Relaxed structures: RbAuS2

Films of RbAuS2 were cut with (100) or (101) faces. Each has the bulk's composition, and bare surfaces. Indices refer to the conventional cell of the ordered crystal (P4/mbm). The in-plane lattice was held at the bulk's, and all atoms relaxed.

RbAuS2 (P4/mbm), relaxed in r2SCAN+SOC:
{"group": "P4/mbm", "cell": {"a": 7.781, "c": 3.539}, "sites": [["Au", "2d", 0, 0.5, 0], ["Rb", "2a", 0, 0, 0], ["S", "4h", 0.1426, 0.6426, 0.5]]}

The (100) surface of RbAuS2 (P4/mbm), 15.3 Å film, relaxed in HSE06:
16
Lattice="7.8777 0 0 0 3.5385 0 0 0 26.7082" pbc="T T F"
S 5.212 1.769 6.37
Au 4.03 0 7.373
Rb 7.838 0 7.645
S 2.826 1.769 8.38
S 6.735 1.769 10.369
Rb 3.847 0 11.277
Au 7.833 0 11.477
S 1.067 1.769 12.568
S 5.006 1.769 14.14
Au 3.894 0 15.231
Rb 7.786 0 15.431
S 2.797 1.769 16.339
S 6.764 1.769 18.328
Rb 3.899 0 19.063
Au 0.092 0 19.335
S 1.273 1.769 20.338

The (100) surface of RbAuS2 (P4/mbm), 15.3 Å film, relaxed in PBEsol:
16
Lattice="7.6719 0 0 0 3.5385 0 0 0 26.7082" pbc="T T F"
S 5.077 1.769 6.516
Au 3.926 0 7.545
Rb 7.652 0 7.769
S 2.741 1.769 8.565
S 6.535 1.769 10.407
Rb 3.747 0 11.349
Au 7.624 0 11.519
S 1.057 1.769 12.614
S 4.893 1.769 14.094
Au 3.788 0 15.189
Rb 7.583 0 15.359
S 2.699 1.769 16.301
S 6.577 1.769 18.143
Rb 3.816 0 18.939
Au 0.09 0 19.163
S 1.241 1.769 20.193

The (100) surface of RbAuS2 (P4/mbm), 15.3 Å film, relaxed in r2SCAN:
16
Lattice="7.7794 0 0 0 3.5457 0 0 0 26.7082" pbc="T T F"
S 5.129 1.773 6.424
Au 3.972 0 7.468
Rb 7.752 0 7.681
S 2.775 1.773 8.502
S 6.639 1.773 10.366
Rb 3.81 0 11.325
Au 7.742 0 11.486
S 1.078 1.773 12.591
S 4.968 1.773 14.117
Au 3.852 0 15.222
Rb 7.7 0 15.384
S 2.749 1.773 16.342
S 6.665 1.773 18.206
Rb 3.862 0 19.028
Au 0.082 0 19.24
S 1.239 1.773 20.285

The (100) surface of RbAuS2 (P4/mbm), 15.3 Å film, relaxed in r2SCAN+SOC:
16
Lattice="7.7816 0 0 0 3.539 0 0 0 26.7082" pbc="T T F"
S 5.128 1.769 6.424
Au 3.971 0 7.468
Rb 7.753 0 7.679
S 2.776 1.769 8.5
S 6.643 1.769 10.368
Rb 3.813 0 11.324
Au 7.746 0 11.486
S 1.079 1.769 12.589
S 4.969 1.769 14.119
Au 3.855 0 15.222
Rb 7.704 0 15.384
S 2.752 1.769 16.34
S 6.667 1.769 18.208
Rb 3.862 0 19.029
Au 0.08 0 19.24
S 1.237 1.769 20.284

The (101) surface of RbAuS2 (P4/mbm), 14.5 Å film, relaxed in HSE06:
36
Lattice="7.8777 0 0 0 8.6353 0 0 0 26.7743" pbc="T T F"
S 7.458 1.775 6.279
S 1.02 3.135 6.843
Rb 0.059 6.942 6.853
Au 4.03 6.605 7.454
Rb 4.075 1.949 8.155
S 5.434 4.938 8.166
Au 0.116 1.802 8.58
S 2.635 7.343 9.115
S 6.758 0.183 9.723
Au 4.002 5.509 10.135
Rb 0.036 5.556 10.255
S 1.108 2.235 10.648
S 5.076 3.79 11.338
Rb 3.916 0.537 11.726
Au 7.867 0.497 11.783
S 2.861 5.814 12.186
S 6.771 7.403 12.943
Rb 0 4.091 13.387
Au 3.939 4.091 13.387
S 1.106 0.779 13.831
S 5.016 2.369 14.588
Rb 3.961 7.645 15.048
Au 0.011 7.686 14.991
S 2.802 4.392 15.437
S 6.77 5.947 16.126
Rb 7.842 2.626 16.52
Au 3.875 2.673 16.639
S 1.12 8 17.052
S 5.243 0.839 17.659
Au 7.762 6.381 18.194
S 2.444 3.244 18.608
Rb 3.803 6.233 18.619
Au 3.848 1.577 19.321
Rb 7.818 1.24 19.921
S 6.857 5.047 19.932
S 0.419 6.407 20.495

The (101) surface of RbAuS2 (P4/mbm), 14.5 Å film, relaxed in PBEsol:
36
Lattice="7.6719 0 0 0 8.4487 0 0 0 26.7743" pbc="T T F"
S 7.2 1.911 6.315
S 0.977 3.273 6.906
Rb 0.051 6.926 6.889
Au 3.92 6.585 7.556
Rb 3.918 1.97 8.228
S 5.308 4.893 8.155
Au 0.096 1.878 8.608
S 2.516 7.335 9.173
S 6.562 0.221 9.722
Au 3.886 5.457 10.155
Rb 0.035 5.464 10.261
S 1.114 2.256 10.67
S 4.956 3.714 11.327
Au 7.666 0.511 11.787
Rb 3.836 0.551 11.759
S 2.757 5.74 12.215
S 6.568 7.224 12.934
Rb 0 4.003 13.387
Au 3.836 4.003 13.387
S 1.104 0.781 13.841
S 4.915 2.265 14.56
Au 0.006 7.495 14.987
Rb 3.836 7.454 15.015
S 2.716 4.292 15.447
S 6.558 5.749 16.104
Rb 7.637 2.541 16.513
Au 3.786 2.549 16.62
S 1.11 7.785 17.052
S 5.156 0.67 17.601
Au 7.576 6.127 18.167
Rb 3.754 6.035 18.546
S 2.364 3.112 18.619
Au 3.752 1.42 19.219
Rb 7.621 1.08 19.886
S 6.694 4.732 19.869
S 0.472 6.095 20.459

The (101) surface of RbAuS2 (P4/mbm), 14.5 Å film, relaxed in r2SCAN:
36
Lattice="7.7794 0 0 0 8.5492 0 0 0 26.7743" pbc="T T F"
S 7.329 1.929 6.297
Rb 0.041 6.986 6.842
S 0.996 3.286 6.9
Au 3.961 6.638 7.52
S 5.363 4.945 8.113
Rb 3.983 1.974 8.223
Au 0.106 1.88 8.602
S 2.552 7.401 9.137
S 6.662 0.215 9.71
Au 3.936 5.506 10.142
Rb 0.034 5.51 10.232
S 1.131 2.267 10.671
S 5.018 3.753 11.318
Rb 3.89 0.544 11.753
Au 7.776 0.51 11.785
S 2.798 5.797 12.213
S 6.666 7.313 12.927
Rb 0 4.05 13.387
Au 3.89 4.05 13.387
S 1.114 0.788 13.847
S 4.982 2.304 14.561
Au 0.003 7.591 14.989
Rb 3.889 7.556 15.021
S 2.761 4.348 15.456
S 6.649 5.834 16.103
Rb 7.745 2.591 16.543
Au 3.843 2.595 16.633
S 1.117 7.886 17.064
S 5.227 0.699 17.638
Au 7.674 6.22 18.173
Rb 3.796 6.127 18.551
S 2.417 3.156 18.661
Au 3.819 1.463 19.255
Rb 7.739 1.115 19.932
S 6.783 4.815 19.875
S 0.451 6.172 20.477

The (101) surface of RbAuS2 (P4/mbm), 14.5 Å film, relaxed in r2SCAN+SOC:
36
Lattice="7.7816 0 0 0 8.5486 0 0 0 26.7743" pbc="T T F"
S 7.337 1.908 6.306
Rb 0.042 6.97 6.839
S 1.002 3.268 6.908
Au 3.963 6.608 7.55
S 5.372 4.926 8.109
Rb 3.989 1.957 8.217
Au 0.11 1.866 8.607
S 2.548 7.398 9.132
S 6.667 0.207 9.715
Au 3.939 5.493 10.148
Rb 0.035 5.503 10.232
S 1.13 2.259 10.673
S 5.02 3.746 11.325
Rb 3.891 0.539 11.752
Au 7.779 0.506 11.787
S 2.801 5.791 12.213
S 6.669 7.313 12.929
Rb 0 4.05 13.387
Au 3.891 4.05 13.387
S 1.112 0.787 13.845
S 4.981 2.309 14.561
Au 0.003 7.594 14.987
Rb 3.891 7.561 15.022
S 2.762 4.354 15.45
S 6.652 5.842 16.101
Rb 7.747 2.598 16.542
Au 3.842 2.607 16.626
S 1.114 7.893 17.059
S 5.234 0.702 17.642
Au 7.672 6.234 18.168
Rb 3.792 6.143 18.557
S 2.41 3.174 18.665
Au 3.819 1.492 19.224
Rb 7.74 1.13 19.936
S 6.78 4.833 19.866
S 0.445 6.193 20.468
